Relaxed structures: Fm-3m LaSb(100) on Im-3m W(100)

1 cell of LaSb(100) on 2 of W(100), with [01-1] along [01-1]; the film is strained by −3.4% and −3.4% in the plane and +0.6% along its normal. The learned potential PET-MAD placed the film on the substrate, for up to three pairs of terminations. DFT then relaxed up to 6 Å on each side of the interface, with the rest of the substrate held and the rest of the film rigid, and the same atoms of each slab alone.

The interface (4 La, 4 Sb and 16 W atoms), relaxed in r2SCAN+rVV10:
24
Lattice="3.1589 3.1589 0 -3.1589 3.1589 0 0 0 38.4" pbc="T T F"
W -1.573 1.579 7.69
W -1.573 4.738 7.69
W -3.156 3.159 9.085
W 0.002 3.159 9.085
W -1.579 1.579 10.736
W 1.58 1.579 10.736
W 0 0 12.279
W 0 3.159 12.279
W 1.579 1.579 13.884
W 1.579 4.738 13.881
W -0.001 3.159 15.44
W 3.158 3.159 15.44
W 1.577 4.738 17.036
W 1.577 1.579 17.072
W -0.003 3.159 18.541
W 3.156 3.159 18.541
Sb 1.575 4.738 20.35
La 1.575 1.58 20.986
Sb 1.561 1.579 24.24
La 1.561 4.738 24.267
La 1.558 1.577 27.53
Sb 1.558 4.739 27.511
La 1.559 4.744 30.694
Sb 1.559 1.586 30.866

The strained slab of Fm-3m LaSb(100) alone (4 La and 4 Sb atoms), relaxed in r2SCAN+rVV10:
8
Lattice="3.1589 3.1589 0 -3.1589 3.1589 0 0 0 23.04" pbc="T T F"
Sb 1.543 4.746 6.512
La 1.543 1.587 6.662
La 1.541 4.736 9.847
Sb 1.541 1.578 9.879
Sb 1.54 4.727 13.143
La 1.54 1.565 13.162
La 1.541 4.732 16.326
Sb 1.541 1.574 16.498
